Relaxed structures: P-421c Pd4Se(001) on P63/mmc Ti2GaC(0001)

3 cells of Pd4Se(001) on 10 of Ti2GaC(0001), with [010] along [1-100]; the film is strained by +1.0% and −2.8% in the plane and +1.6% along its normal. The learned potential PET-MAD placed the film on the substrate, for up to three pairs of terminations. DFT then relaxed up to 6 Å on each side of the interface, with the rest of the substrate held and the rest of the film rigid, and the same atoms of each slab alone.

The interface (20 C, 20 Ga, 60 Pd, 15 Se and 40 Ti atoms), relaxed in r2SCAN+rVV10:
155
Lattice="0 5.3077 0 -15.3219 0 0 0 0 40.32" pbc="T T F"
Ga -12.256 1.769 7.001
Ga -9.192 1.769 7.001
Ga -6.127 1.769 7.001
Ga -3.063 1.769 7.001
Ga 0.001 1.769 7.001
Ga -13.788 4.423 7.001
Ga -10.724 4.423 7.001
Ga -7.66 4.423 7.001
Ga -4.595 4.423 7.001
Ga -1.531 4.423 7.001
Ti -13.792 0.885 9.127
Ti -10.727 0.885 9.127
Ti -7.663 0.885 9.127
Ti -4.598 0.885 9.127
Ti -1.534 0.885 9.127
Ti -12.259 3.539 9.127
Ti -9.195 3.539 9.127
Ti -6.131 3.539 9.127
Ti -3.066 3.539 9.127
Ti -0.002 3.539 9.127
C -13.792 2.653 10.284
C -10.727 2.653 10.284
C -7.663 2.653 10.284
C -4.599 2.653 10.284
C -1.534 2.653 10.284
C -12.26 5.307 10.284
C -9.195 5.307 10.284
C -6.131 5.307 10.284
C -3.067 5.307 10.284
C -0.002 5.307 10.284
Ti -12.26 1.769 11.424
Ti -9.196 1.769 11.424
Ti -6.131 1.769 11.424
Ti -3.067 1.769 11.424
Ti -0.002 1.769 11.424
Ti -13.792 4.423 11.424
Ti -10.728 4.423 11.424
Ti -7.663 4.423 11.424
Ti -4.599 4.423 11.424
Ti -1.535 4.423 11.424
Ga -13.79 0.885 13.583
Ga -10.725 0.885 13.583
Ga -7.661 0.885 13.583
Ga -4.597 0.885 13.583
Ga -1.532 0.885 13.583
Ga -12.258 3.538 13.583
Ga -9.193 3.538 13.583
Ga -6.129 3.538 13.583
Ga -3.064 3.538 13.583
Ga 0 3.538 13.583
Ti -12.258 1.758 15.748
Ti -0.01 1.757 15.744
Ti -13.793 4.412 15.743
Ti -9.191 1.771 15.77
Ti -6.133 1.776 15.768
Ti -3.069 1.772 15.767
Ti -10.724 4.417 15.755
Ti -7.665 4.422 15.771
Ti -4.596 4.434 15.772
Ti -1.546 4.417 15.758
C -6.129 0.011 16.89
C -3.061 0.003 16.916
C -13.792 2.634 16.881
C -10.732 2.65 16.897
C -7.675 2.656 16.906
C -4.589 2.67 16.902
C -1.535 2.65 16.894
C -15.32 5.292 16.877
C -12.264 5.293 16.887
C -9.212 5.303 16.905
Ti -6.122 3.543 18.049
Ti -13.804 0.855 18.07
Ti -10.736 0.875 18.069
Ti -7.67 0.865 18.068
Ti -4.595 0.914 18.073
Ti -1.518 0.867 18.062
Ti -15.316 3.497 18.052
Ti -12.268 3.511 18.055
Ti -9.217 3.539 18.11
Ti -3.064 3.542 18.1
Pd -6.055 0 20.064
Pd -7.343 2.449 20.108
Pd -13.746 4.418 20.135
Pd -11.102 4.561 20.081
Pd -0.947 4.722 20.1
Pd -12.427 1.711 20.175
Pd -15.002 1.835 20.191
Pd -9.896 2.101 20.233
Pd -2.211 2.218 20.202
Pd -4.769 2.616 20.205
Pd -8.624 5.046 20.358
Pd -3.518 5.203 20.358
Se -12.296 3.774 22.107
Se -2.211 3.901 22.108
Se -7.136 3.954 22.05
Pd -11.173 0.645 22.662
Pd -0.995 0.682 22.682
Pd -13.733 1.923 22.714
Pd -3.531 1.943 22.731
Pd -8.596 2.022 22.727
Pd -6.115 0.753 22.752
Pd -13.799 4.667 23.785
Pd -8.677 4.692 23.767
Pd -0.826 3.252 23.947
Pd -3.62 4.67 23.886
Pd -10.999 3.252 24.018
Pd -5.941 3.286 23.996
Se -15.006 1.247 24.777
Se -9.876 1.234 24.763
Se -4.799 1.285 24.799
Pd -11.826 0.066 25.651
Pd -6.719 0.066 25.651
Pd -1.612 0.066 25.651
Pd -13.141 2.55 25.65
Pd -8.034 2.55 25.65
Pd -2.926 2.55 25.65
Pd -10.591 2.726 26.749
Pd -5.484 2.726 26.749
Pd -0.377 2.726 26.749
Pd -14.377 5.192 26.749
Pd -9.27 5.192 26.749
Pd -4.163 5.192 26.749
Se -12.484 3.963 27.65
Se -7.376 3.963 27.65
Se -2.269 3.963 27.65
Pd -11.291 0.614 28.53
Pd -6.184 0.614 28.53
Pd -1.076 0.614 28.53
Pd -13.673 2.002 28.534
Pd -8.565 2.002 28.534
Pd -3.458 2.002 28.534
Pd -11.137 3.277 29.594
Pd -6.03 3.277 29.594
Pd -0.923 3.277 29.594
Pd -13.822 4.651 29.599
Pd -8.715 4.651 29.599
Pd -3.608 4.651 29.599
Se -15.035 1.309 30.492
Se -9.928 1.309 30.492
Se -4.82 1.309 30.492
Pd -11.785 0.092 31.474
Pd -6.678 0.092 31.474
Pd -1.57 0.092 31.474
Pd -13.175 2.526 31.477
Pd -8.067 2.526 31.477
Pd -2.96 2.526 31.477
Pd -10.613 2.803 32.355
Pd -5.505 2.803 32.355
Pd -0.398 2.803 32.355
Pd -14.346 5.128 32.36
Pd -9.239 5.128 32.36
Pd -4.131 5.128 32.36
Se -12.476 3.965 33.375
Se -7.369 3.965 33.375
Se -2.261 3.965 33.375

The strained slab of P-421c Pd4Se(001) alone (60 Pd and 15 Se atoms), relaxed in r2SCAN+rVV10:
75
Lattice="0 5.3077 0 -15.3219 0 0 0 0 26.88" pbc="T T F"
Pd -11.74 0.159 6.772
Pd -6.632 0.158 6.772
Pd -1.524 0.159 6.772
Pd -13.262 2.406 6.771
Pd -8.155 2.404 6.772
Pd -3.047 2.405 6.772
Pd -10.628 2.621 7.718
Pd -5.521 2.621 7.717
Pd -0.413 2.621 7.718
Pd -9.267 5.25 7.717
Pd -14.374 5.251 7.718
Pd -4.159 5.251 7.717
Se -12.501 3.936 8.463
Se -7.394 3.935 8.463
Se -2.286 3.936 8.463
Pd -11.306 0.588 9.502
Pd -6.198 0.588 9.501
Pd -1.091 0.588 9.502
Pd -13.696 1.976 9.502
Pd -8.589 1.976 9.502
Pd -3.482 1.976 9.501
Pd -11.162 3.25 10.558
Pd -6.054 3.25 10.558
Pd -0.947 3.251 10.558
Pd -13.84 4.622 10.558
Pd -8.733 4.621 10.557
Pd -3.626 4.621 10.557
Se -15.055 1.282 11.457
Se -9.948 1.281 11.458
Se -4.84 1.282 11.458
Pd -11.844 0.04 12.337
Pd -6.737 0.04 12.337
Pd -1.63 0.04 12.337
Pd -13.159 2.524 12.336
Pd -8.052 2.524 12.336
Pd -2.945 2.524 12.336
Pd -10.609 2.7 13.435
Pd -5.502 2.7 13.435
Pd -0.395 2.7 13.435
Pd -14.396 5.166 13.435
Pd -9.288 5.166 13.435
Pd -4.181 5.166 13.435
Se -12.502 3.937 14.336
Se -7.394 3.937 14.336
Se -2.287 3.937 14.336
Pd -11.309 0.588 15.216
Pd -6.202 0.588 15.216
Pd -1.094 0.588 15.216
Pd -13.691 1.976 15.219
Pd -8.584 1.976 15.219
Pd -3.476 1.976 15.219
Pd -11.155 3.251 16.28
Pd -6.048 3.251 16.28
Pd -0.941 3.251 16.28
Pd -13.84 4.626 16.285
Pd -8.733 4.626 16.285
Pd -3.626 4.626 16.285
Se -15.053 1.283 17.178
Se -9.946 1.283 17.178
Se -4.838 1.283 17.178
Pd -11.803 0.067 18.16
Pd -6.696 0.067 18.16
Pd -1.588 0.067 18.16
Pd -13.193 2.501 18.162
Pd -8.085 2.501 18.162
Pd -2.978 2.501 18.162
Pd -10.631 2.778 19.041
Pd -5.524 2.778 19.041
Pd -0.416 2.778 19.041
Pd -14.364 5.102 19.046
Pd -9.257 5.102 19.046
Pd -4.149 5.102 19.046
Se -12.494 3.939 20.061
Se -7.387 3.939 20.061
Se -2.279 3.939 20.061

The interface (20 C, 20 Ga, 60 Pd, 15 Se and 40 Ti atoms), relaxed in r2SCAN+rVV10:
155
Lattice="0 5.3077 0 -15.3219 0 0 0 0 40.32" pbc="T T F"
Ga -12.256 1.769 7.231
Ga -9.192 1.769 7.231
Ga -6.127 1.769 7.231
Ga -3.063 1.769 7.231
Ga 0.001 1.769 7.231
Ga -13.788 4.423 7.231
Ga -10.724 4.423 7.231
Ga -7.66 4.423 7.231
Ga -4.595 4.423 7.231
Ga -1.531 4.423 7.231
Ti -13.792 0.885 9.356
Ti -10.727 0.885 9.356
Ti -7.663 0.885 9.356
Ti -4.598 0.885 9.356
Ti -1.534 0.885 9.356
Ti -12.259 3.539 9.356
Ti -9.195 3.539 9.356
Ti -6.131 3.539 9.356
Ti -3.066 3.539 9.356
Ti -0.002 3.539 9.356
C -13.792 2.653 10.513
C -10.727 2.653 10.513
C -7.663 2.653 10.513
C -4.599 2.653 10.513
C -1.534 2.653 10.513
C -12.26 5.307 10.513
C -9.195 5.307 10.513
C -6.131 5.307 10.513
C -3.067 5.307 10.513
C -0.002 5.307 10.513
Ti -12.26 1.769 11.653
Ti -9.196 1.769 11.653
Ti -6.131 1.769 11.653
Ti -3.067 1.769 11.653
Ti -0.002 1.769 11.653
Ti -13.792 4.423 11.653
Ti -10.728 4.423 11.653
Ti -7.663 4.423 11.653
Ti -4.599 4.423 11.653
Ti -1.535 4.423 11.653
Ga -13.79 0.885 13.812
Ga -10.725 0.885 13.812
Ga -7.661 0.885 13.812
Ga -4.597 0.885 13.812
Ga -1.532 0.885 13.812
Ga -12.258 3.538 13.812
Ga -9.193 3.538 13.812
Ga -6.129 3.538 13.812
Ga -3.064 3.538 13.812
Ga 0 3.538 13.812
Ti -12.255 1.77 15.974
Ti -9.183 1.756 15.964
Ti -6.106 1.753 16.011
Ti -3.08 1.751 16.016
Ti 0 1.76 15.982
Ti -13.797 4.408 15.968
Ti -10.722 4.417 15.965
Ti -7.637 4.417 15.98
Ti -4.585 4.41 16.018
Ti -1.549 4.417 15.989
C -12.254 0.004 17.078
C -13.796 2.643 17.125
C -10.728 2.645 17.131
C -7.639 2.636 17.123
C -1.539 2.642 17.143
C -9.184 5.301 17.105
C -6.113 5.294 17.14
C 0 5.286 17.112
C -3.076 0.003 17.177
C -4.585 2.627 17.187
Ti -9.18 3.512 18.2
Ti -12.269 3.568 18.241
Ti -13.78 0.841 18.253
Ti -10.713 0.862 18.254
Ti -7.663 0.857 18.278
Ti -1.5 0.866 18.269
Ti -6.112 3.536 18.3
Ti -3.042 3.538 18.3
Ti -0.017 3.531 18.28
Ti -4.627 0.847 18.389
Se -9.203 1.879 20.234
Se -12.771 2.199 20.299
Pd -15.13 1.412 20.426
Se -2.92 1.79 20.35
Pd -1.81 4.805 20.427
Pd -6.691 5.09 20.363
Pd -11.941 5.212 20.375
Pd -4.396 3.845 20.499
Pd -14.434 4.148 20.468
Pd -9.3 4.453 20.465
Pd -6.811 2.427 20.581
Pd -4.76 0.978 21.836
Pd -1.381 2.781 22.05
Pd -11.473 3.218 22.077
Pd -10.149 0.927 22.265
Pd -7.478 0.604 22.857
Pd -12.811 0.304 22.993
Pd -2.355 0.36 23.04
Pd -14.036 2.934 22.973
Pd -8.684 3.32 22.983
Pd -3.81 3.246 23.121
Se -5.685 4.586 23.723
Se -0.424 4.421 23.755
Se -10.672 4.513 23.919
Pd -6.709 2.546 24.729
Pd -14.675 1.055 24.842
Pd -9.419 1.148 24.844
Pd -4.398 1.066 24.779
Pd -11.893 2.45 24.754
Pd -1.662 2.532 24.804
Pd -14.41 3.76 25.851
Pd -9.303 3.76 25.851
Pd -4.196 3.76 25.851
Pd -12.037 5.158 25.851
Pd -6.93 5.158 25.851
Pd -1.822 5.158 25.851
Se -13.222 1.803 26.748
Se -8.115 1.803 26.748
Se -3.008 1.803 26.748
Pd -15.121 0.564 27.639
Pd -10.014 0.564 27.639
Pd -4.907 0.564 27.639
Pd -11.329 3.048 27.638
Pd -6.221 3.048 27.638
Pd -1.114 3.048 27.638
Pd -12.559 0.395 28.702
Pd -7.452 0.395 28.702
Pd -2.344 0.395 28.702
Pd -13.887 3.226 28.703
Pd -8.779 3.226 28.703
Pd -3.672 3.226 28.703
Se -10.671 4.459 29.649
Se -5.564 4.459 29.649
Se -0.457 4.459 29.649
Pd -14.577 1.095 30.488
Pd -9.47 1.095 30.488
Pd -4.362 1.095 30.488
Pd -11.876 2.523 30.5
Pd -6.769 2.523 30.5
Pd -1.662 2.523 30.5
Pd -12.146 5.252 31.54
Pd -7.039 5.252 31.54
Pd -1.932 5.252 31.54
Pd -14.31 3.673 31.553
Pd -9.203 3.673 31.553
Pd -4.096 3.673 31.553
Se -13.218 1.81 32.704
Se -8.111 1.81 32.704
Se -3.004 1.81 32.704
Pd -15.211 0.528 33.12
Pd -10.103 0.528 33.12
Pd -4.996 0.528 33.12
Pd -11.252 3.122 33.136
Pd -6.145 3.122 33.136
Pd -1.038 3.122 33.136

The strained slab of P-421c Pd4Se(001) alone (60 Pd and 15 Se atoms), relaxed in r2SCAN+rVV10:
75
Lattice="0 5.3077 0 -15.3219 0 0 0 0 26.88" pbc="T T F"
Se -12.689 2.501 6.757
Pd -12.055 0.195 7.251
Se -3.108 1.768 7.335
Pd -6.482 5.227 7.278
Pd -1.405 0.021 7.62
Se -8.153 1.661 7.584
Pd -8.975 4.027 7.664
Pd -3.885 4.045 7.727
Pd -14.359 4.055 7.692
Pd -14.425 1.355 8.023
Pd -11.508 3.223 8.725
Pd -1.322 2.764 8.768
Pd -6.471 3.013 8.843
Pd -10.047 0.906 8.924
Pd -4.707 0.969 8.96
Pd -7.492 0.44 9.841
Pd -12.656 0.458 9.897
Pd -2.348 0.376 10.074
Pd -13.888 3.049 10.143
Pd -8.856 3.173 10.179
Pd -3.632 3.178 10.204
Se -0.48 4.352 10.726
Se -5.63 4.452 10.724
Se -10.791 4.469 10.766
Pd -14.588 0.923 11.786
Pd -9.446 0.958 11.784
Pd -4.389 0.987 11.824
Pd -11.784 2.405 11.759
Pd -6.716 2.423 11.751
Pd -1.551 2.415 11.794
Pd -14.408 3.662 12.842
Pd -9.301 3.662 12.842
Pd -4.194 3.662 12.842
Pd -12.035 5.059 12.842
Pd -6.928 5.059 12.842
Pd -1.821 5.059 12.842
Se -13.22 1.705 13.739
Se -8.113 1.705 13.739
Se -3.006 1.705 13.739
Pd -15.119 0.466 14.63
Pd -10.012 0.466 14.63
Pd -4.905 0.466 14.63
Pd -11.327 2.95 14.629
Pd -6.219 2.95 14.629
Pd -1.112 2.95 14.629
Pd -12.557 0.297 15.693
Pd -7.45 0.297 15.693
Pd -2.342 0.297 15.693
Pd -13.885 3.127 15.694
Pd -8.777 3.127 15.694
Pd -3.67 3.127 15.694
Se -10.669 4.361 16.64
Se -5.562 4.361 16.64
Se -0.455 4.361 16.64
Pd -14.575 0.996 17.478
Pd -9.468 0.996 17.478
Pd -4.361 0.996 17.478
Pd -11.874 2.424 17.491
Pd -6.767 2.424 17.491
Pd -1.66 2.424 17.491
Pd -14.309 3.574 18.543
Pd -9.201 3.574 18.543
Pd -4.094 3.574 18.543
Pd -12.145 5.153 18.531
Pd -7.037 5.153 18.531
Pd -1.93 5.153 18.531
Se -13.217 1.711 19.694
Se -8.109 1.711 19.694
Se -3.002 1.711 19.694
Pd -15.209 0.43 20.111
Pd -10.102 0.43 20.111
Pd -4.994 0.43 20.111
Pd -11.25 3.024 20.126
Pd -6.143 3.024 20.126
Pd -1.036 3.024 20.126

The interface (20 C, 20 Ga, 60 Pd, 15 Se and 40 Ti atoms), relaxed in r2SCAN+rVV10:
155
Lattice="0 5.3077 0 -15.3219 0 0 0 0 40.32" pbc="T T F"
Ga -12.256 1.769 7.24
Ga -9.192 1.769 7.24
Ga -6.127 1.769 7.24
Ga -3.063 1.769 7.24
Ga 0.001 1.769 7.24
Ga -13.788 4.423 7.24
Ga -10.724 4.423 7.24
Ga -7.66 4.423 7.24
Ga -4.595 4.423 7.24
Ga -1.531 4.423 7.24
Ti -13.792 0.885 9.365
Ti -10.727 0.885 9.365
Ti -7.663 0.885 9.365
Ti -4.598 0.885 9.365
Ti -1.534 0.885 9.365
Ti -12.259 3.539 9.365
Ti -9.195 3.539 9.365
Ti -6.131 3.539 9.365
Ti -3.066 3.539 9.365
Ti -0.002 3.539 9.365
C -13.792 2.653 10.522
C -10.727 2.653 10.522
C -7.663 2.653 10.522
C -4.599 2.653 10.522
C -1.534 2.653 10.522
C -12.26 5.307 10.522
C -9.195 5.307 10.522
C -6.131 5.307 10.522
C -3.067 5.307 10.522
C -0.002 5.307 10.522
Ti -12.26 1.769 11.662
Ti -9.196 1.769 11.662
Ti -6.131 1.769 11.662
Ti -3.067 1.769 11.662
Ti -0.002 1.769 11.662
Ti -13.792 4.423 11.662
Ti -10.728 4.423 11.662
Ti -7.663 4.423 11.662
Ti -4.599 4.423 11.662
Ti -1.535 4.423 11.662
Ga -13.79 0.885 13.821
Ga -10.725 0.885 13.821
Ga -7.661 0.885 13.821
Ga -4.597 0.885 13.821
Ga -1.532 0.885 13.821
Ga -12.258 3.538 13.821
Ga -9.193 3.538 13.821
Ga -6.129 3.538 13.821
Ga -3.064 3.538 13.821
Ga 0 3.538 13.821
Ti -12.275 1.748 15.992
Ti -9.214 1.749 15.974
Ti -15.32 1.775 16.006
Ti -6.141 1.776 15.991
Ti -3.088 1.787 16
Ti -13.797 4.414 16.005
Ti -10.741 4.409 15.991
Ti -7.674 4.425 15.979
Ti -4.616 4.434 16.003
Ti -1.547 4.434 16.002
C -3.088 0.021 17.143
C -10.732 2.628 17.135
C -7.689 2.637 17.097
C -1.543 2.688 17.135
C -15.316 5.301 17.111
C -9.218 5.29 17.136
C -6.153 0.008 17.15
C -13.796 2.643 17.159
C -4.622 2.675 17.171
C -12.261 5.293 17.163
Ti -1.535 0.942 18.234
Ti -13.76 0.884 18.312
Ti -10.726 0.873 18.31
Ti -7.7 0.884 18.292
Ti -4.643 0.912 18.304
Ti -15.319 3.545 18.315
Ti -12.268 3.496 18.266
Ti -9.177 3.501 18.258
Ti -6.194 3.542 18.276
Ti -3.086 3.559 18.299
Se -0.191 0.026 20.204
Se -4.793 4.389 20.218
Pd -2.881 0.718 20.314
Pd -9.368 1.727 20.395
Pd -12.21 1.818 20.392
Pd -6.73 2.11 20.417
Se -10.685 3.94 20.372
Pd -8.039 4.588 20.398
Pd -1.837 3.224 20.507
Pd -13.247 4.463 20.545
Pd -14.835 2.236 21.419
Pd -4.379 2.497 21.652
Pd -6.061 5.29 22.144
Pd -10.914 0.245 22.291
Pd -1.034 5.167 22.426
Se -13.311 0.848 22.813
Se -8.318 0.795 22.765
Se -3.244 0.793 22.952
Pd -6.815 2.723 23.323
Pd -1.752 2.691 23.448
Pd -11.852 2.775 23.36
Pd -14.296 3.998 23.658
Pd -9.218 3.977 23.783
Pd -4.194 4.037 23.854
Pd -9.659 1.433 24.742
Pd -14.754 1.462 24.696
Pd -6.985 0.049 24.801
Pd -12.075 0.069 24.837
Pd -4.633 1.432 24.812
Pd -1.845 0.09 24.932
Se -10.899 3.404 25.648
Se -5.792 3.404 25.648
Se -0.684 3.404 25.648
Pd -12.798 2.164 26.539
Pd -7.691 2.164 26.539
Pd -2.583 2.164 26.539
Pd -14.113 4.649 26.538
Pd -9.005 4.649 26.538
Pd -3.898 4.649 26.538
Pd -10.242 1.983 27.637
Pd -5.135 1.983 27.637
Pd -0.027 1.983 27.637
Pd -11.563 4.824 27.637
Pd -6.455 4.824 27.637
Pd -1.348 4.824 27.637
Se -13.455 0.752 28.513
Se -8.348 0.752 28.513
Se -3.24 0.752 28.513
Pd -12.249 2.714 29.41
Pd -7.142 2.714 29.41
Pd -2.034 2.714 29.41
Pd -14.662 4.097 29.413
Pd -9.554 4.097 29.413
Pd -4.447 4.097 29.413
Pd -12.115 0.059 30.461
Pd -7.008 0.059 30.461
Pd -1.901 0.059 30.461
Pd -14.794 1.45 30.459
Pd -9.687 1.45 30.459
Pd -4.58 1.45 30.459
Se -10.904 3.403 31.462
Se -5.797 3.403 31.462
Se -0.69 3.403 31.462
Pd -12.772 2.108 32.292
Pd -7.665 2.108 32.292
Pd -2.557 2.108 32.292
Pd -14.145 4.704 32.288
Pd -9.037 4.704 32.288
Pd -3.93 4.704 32.288
Pd -15.239 1.856 33.153
Pd -10.131 1.856 33.153
Pd -5.024 1.856 33.153
Pd -11.677 4.949 33.153
Pd -6.57 4.949 33.153
Pd -1.463 4.949 33.153

The strained slab of P-421c Pd4Se(001) alone (60 Pd and 15 Se atoms), relaxed in r2SCAN+rVV10:
75
Lattice="0 5.3077 0 -15.3219 0 0 0 0 26.88" pbc="T T F"
Se -11.083 3.324 6.868
Se -5.968 3.319 6.867
Se -0.854 3.314 6.868
Pd -12.971 2.108 7.821
Pd -7.86 2.111 7.821
Pd -2.752 2.112 7.821
Pd -14.28 4.517 7.823
Pd -9.178 4.516 7.822
Pd -4.069 4.516 7.822
Pd -10.422 1.906 8.763
Pd -5.313 1.904 8.764
Pd -0.208 1.904 8.77
Pd -11.721 4.729 8.774
Pd -6.616 4.729 8.767
Pd -1.507 4.727 8.765
Se -13.628 0.661 9.683
Se -8.522 0.661 9.68
Se -3.412 0.661 9.68
Pd -12.431 2.628 10.595
Pd -7.322 2.627 10.594
Pd -2.218 2.629 10.595
Pd -14.824 4.001 10.596
Pd -9.713 4 10.597
Pd -4.61 4.002 10.595
Pd -14.992 1.344 11.663
Pd -9.883 1.344 11.662
Pd -4.776 1.344 11.661
Pd -12.265 5.285 11.665
Pd -7.158 5.285 11.663
Pd -2.052 5.285 11.663
Se -11.074 3.314 12.554
Se -5.967 3.314 12.554
Se -0.86 3.314 12.554
Pd -12.973 2.074 13.446
Pd -7.866 2.074 13.446
Pd -2.759 2.074 13.446
Pd -14.288 4.559 13.444
Pd -9.181 4.559 13.444
Pd -4.073 4.559 13.444
Pd -10.417 1.893 14.543
Pd -5.31 1.893 14.543
Pd -0.203 1.893 14.543
Pd -11.738 4.734 14.543
Pd -6.631 4.734 14.543
Pd -1.523 4.734 14.543
Se -13.63 0.662 15.42
Se -8.523 0.662 15.42
Se -3.416 0.662 15.42
Pd -12.424 2.624 16.316
Pd -7.317 2.624 16.316
Pd -2.21 2.624 16.316
Pd -14.837 4.007 16.319
Pd -9.729 4.007 16.319
Pd -4.622 4.007 16.319
Pd -14.97 1.359 17.366
Pd -9.862 1.359 17.366
Pd -4.755 1.359 17.366
Pd -12.29 5.276 17.367
Pd -7.183 5.276 17.367
Pd -2.076 5.276 17.367
Se -11.08 3.313 18.369
Se -5.972 3.313 18.369
Se -0.865 3.313 18.369
Pd -12.947 2.018 19.198
Pd -7.84 2.018 19.198
Pd -2.732 2.018 19.198
Pd -14.32 4.614 19.195
Pd -9.212 4.614 19.195
Pd -4.105 4.614 19.195
Pd -10.306 1.766 20.059
Pd -5.199 1.766 20.059
Pd -0.092 1.766 20.059
Pd -11.853 4.859 20.059
Pd -6.745 4.859 20.059
Pd -1.638 4.859 20.059
